Relaxed surfaces of CuAlSe2 (Pmc21)

Miller indices refer to the conventional cell with roughly a = 3.9 Å, b = 6.8 Å, c = 6.5 Å. A slab's termination, or an adsorbate's site, needn't be the most stable one. Unless it was free, the lattice is the bulk crystal's, which may come from another functional.

A (010) slab (4 Al, 4 Cu and 8 Se atoms), relaxed in r2SCAN+rVV10:
16
Lattice="3.8744 0 0 0 6.4807 0 0 0 25.5742" pbc="T T F"
Se 0 4.02 6.956
Cu 0 6.199 7.746
Al 1.937 3.39 8.23
Se 1.937 0.942 8.263
Al 1.937 0.08 10.5
Se 1.937 4.153 10.499
Cu 0 3.242 11.587
Se 0 0.856 11.71
Se 0 4.097 13.864
Cu 0 0.002 13.987
Se 1.937 0.913 15.075
Al 1.937 3.32 15.075
Al 1.937 0.15 17.344
Se 1.937 4.182 17.311
Cu 0 2.959 17.828
Se 0 0.78 18.618

A (010) slab (6 Al, 6 Cu and 12 Se atoms), relaxed in r2SCAN+rVV10 with the first 8 atoms held:
24
Lattice="3.8744 0 0 0 6.4807 0 0 0 32.3795" pbc="T T F"
Se 0 4.063 13.875
Cu 0 6.449 13.975
Se 1.937 0.884 15.062
Al 1.937 3.289 15.085
Al 1.937 0.049 17.294
Se 1.937 4.125 17.318
Cu 0 3.208 18.405
Se 0 0.823 18.504
Se 0 4.002 6.957
Cu 0 6.179 7.749
Al 1.937 3.373 8.23
Se 1.937 0.923 8.261
Al 1.937 0.052 10.496
Se 1.937 4.128 10.503
Cu 0 3.22 11.593
Se 0 0.83 11.705
Se 0 4.07 20.675
Cu 0 6.46 20.787
Se 1.937 0.888 21.876
Al 1.937 3.293 21.883
Al 1.937 0.132 24.15
Se 1.937 4.163 24.119
Cu 0 2.939 24.63
Se 0 0.761 25.422
